Relaxed structures from a DFT study of one Ne atom on free-standing graphene with a six-atom hole (one ring) whose 6 rim atoms are replaced by O

They can include metastable forms, forms that only their symmetry keeps from distorting, and reference structures, such as a clean host or a free molecule. Many lattices were held, and may come from another functional. Learned potentials proposed many of the starting structures, and made any amorphous part.

A sheet (60 C, 1 Ne and 6 O atoms), relaxed in r2SCAN+rVV10:
67
Lattice="14.7365 0 0 -7.3683 12.7622 0 0 0 14" pbc="T T F"
C 3.646 0.703 6.335
C 6.127 0.707 6.336
C 8.61 0.707 6.336
C 11.092 0.703 6.334
O 2.447 1.412 6.334
C 4.89 1.402 6.336
C 7.369 1.421 6.336
C 9.848 1.402 6.335
O 12.291 1.412 6.332
O 0 2.824 6.333
C 2.433 2.805 6.335
C 4.901 2.829 6.336
C 7.369 2.829 6.336
C 9.836 2.829 6.335
C 12.305 2.805 6.334
C -1.213 3.509 6.334
C 1.214 3.508 6.335
C 3.66 3.533 6.336
C 6.128 3.538 6.336
C 8.609 3.538 6.336
C 11.078 3.533 6.335
C -1.229 4.936 6.335
C 1.23 4.935 6.336
C 3.677 4.952 6.336
C 6.135 4.966 6.336
C 8.603 4.966 6.336
C 11.061 4.952 6.336
C -2.45 5.659 6.336
C 0.001 5.659 6.336
C 2.452 5.659 6.336
C 4.915 5.67 6.336
C 7.369 5.686 6.336
C 9.822 5.67 6.336
C -2.453 7.091 6.336
C 0.001 7.075 6.336
C 2.454 7.091 6.336
C 4.918 7.102 6.336
C 7.369 7.103 6.336
C 9.82 7.102 6.336
C -3.692 7.81 6.336
C -1.233 7.795 6.336
C 1.235 7.795 6.336
C 3.693 7.809 6.336
C 6.139 7.826 6.336
C 8.599 7.826 6.336
C -3.708 9.229 6.336
C -1.24 9.224 6.336
C 1.241 9.224 6.336
C 3.709 9.229 6.335
C 6.156 9.253 6.335
C 8.582 9.253 6.335
C -2.467 9.932 6.336
C 0.001 9.933 6.336
C 2.468 9.932 6.335
O 7.369 9.938 6.334
C -4.936 9.957 6.335
C 4.937 9.957 6.335
O -4.922 11.35 6.334
C 0.001 11.341 6.336
O 4.923 11.35 6.333
C -2.478 11.359 6.336
C 2.479 11.359 6.335
C -3.722 12.058 6.335
C -1.241 12.055 6.336
C 1.242 12.054 6.336
C 3.723 12.058 6.334
Ne 14.732 -0.001 7.668

A sheet (60 C, 1 Ne and 6 O atoms), relaxed in r2SCAN+rVV10:
67
Lattice="14.7365 0 0 -7.3683 12.7622 0 0 0 14" pbc="T T F"
C 3.645 0.705 6.325
C 6.127 0.709 6.326
C 8.61 0.708 6.326
C 11.091 0.705 6.327
O 2.445 1.413 6.325
C 4.889 1.404 6.326
C 7.368 1.422 6.326
C 9.847 1.404 6.327
O 12.291 1.413 6.327
O 0 2.825 6.327
C 2.432 2.806 6.326
C 4.9 2.83 6.326
C 7.368 2.83 6.326
C 9.835 2.83 6.327
C 12.304 2.806 6.327
C -1.214 3.51 6.327
C 1.213 3.51 6.327
C 3.659 3.534 6.326
C 6.127 3.539 6.326
C 8.609 3.539 6.326
C 11.077 3.534 6.327
C -1.23 4.937 6.327
C 1.23 4.936 6.327
C 3.676 4.953 6.326
C 6.134 4.968 6.326
C 8.602 4.968 6.326
C 11.06 4.953 6.326
C -2.451 5.66 6.326
C 0 5.66 6.327
C 2.45 5.66 6.326
C 4.914 5.672 6.326
C 7.368 5.688 6.325
C 9.822 5.672 6.326
C -2.454 7.093 6.326
C 0 7.077 6.326
C 2.453 7.092 6.326
C 4.917 7.104 6.325
C 7.368 7.104 6.325
C 9.819 7.103 6.325
C -3.692 7.811 6.325
C -1.234 7.797 6.326
C 1.234 7.796 6.326
C 3.692 7.811 6.326
C 6.138 7.827 6.325
C 8.598 7.827 6.324
C -3.709 9.23 6.325
C -1.241 9.225 6.325
C 1.24 9.225 6.326
C 3.709 9.23 6.325
C 6.155 9.254 6.324
C 8.581 9.254 6.324
C -2.468 9.934 6.325
C 0 9.934 6.326
C 2.467 9.934 6.326
O 7.368 9.939 6.322
C -4.936 9.958 6.324
C 4.936 9.958 6.325
C 0 11.342 6.326
O -4.923 11.351 6.322
C -2.479 11.36 6.325
C 2.479 11.36 6.326
O 4.922 11.351 6.325
C -3.723 12.059 6.324
C -1.242 12.056 6.326
C 1.241 12.056 6.326
C 3.723 12.06 6.326
Ne 7.435 12.642 7.678
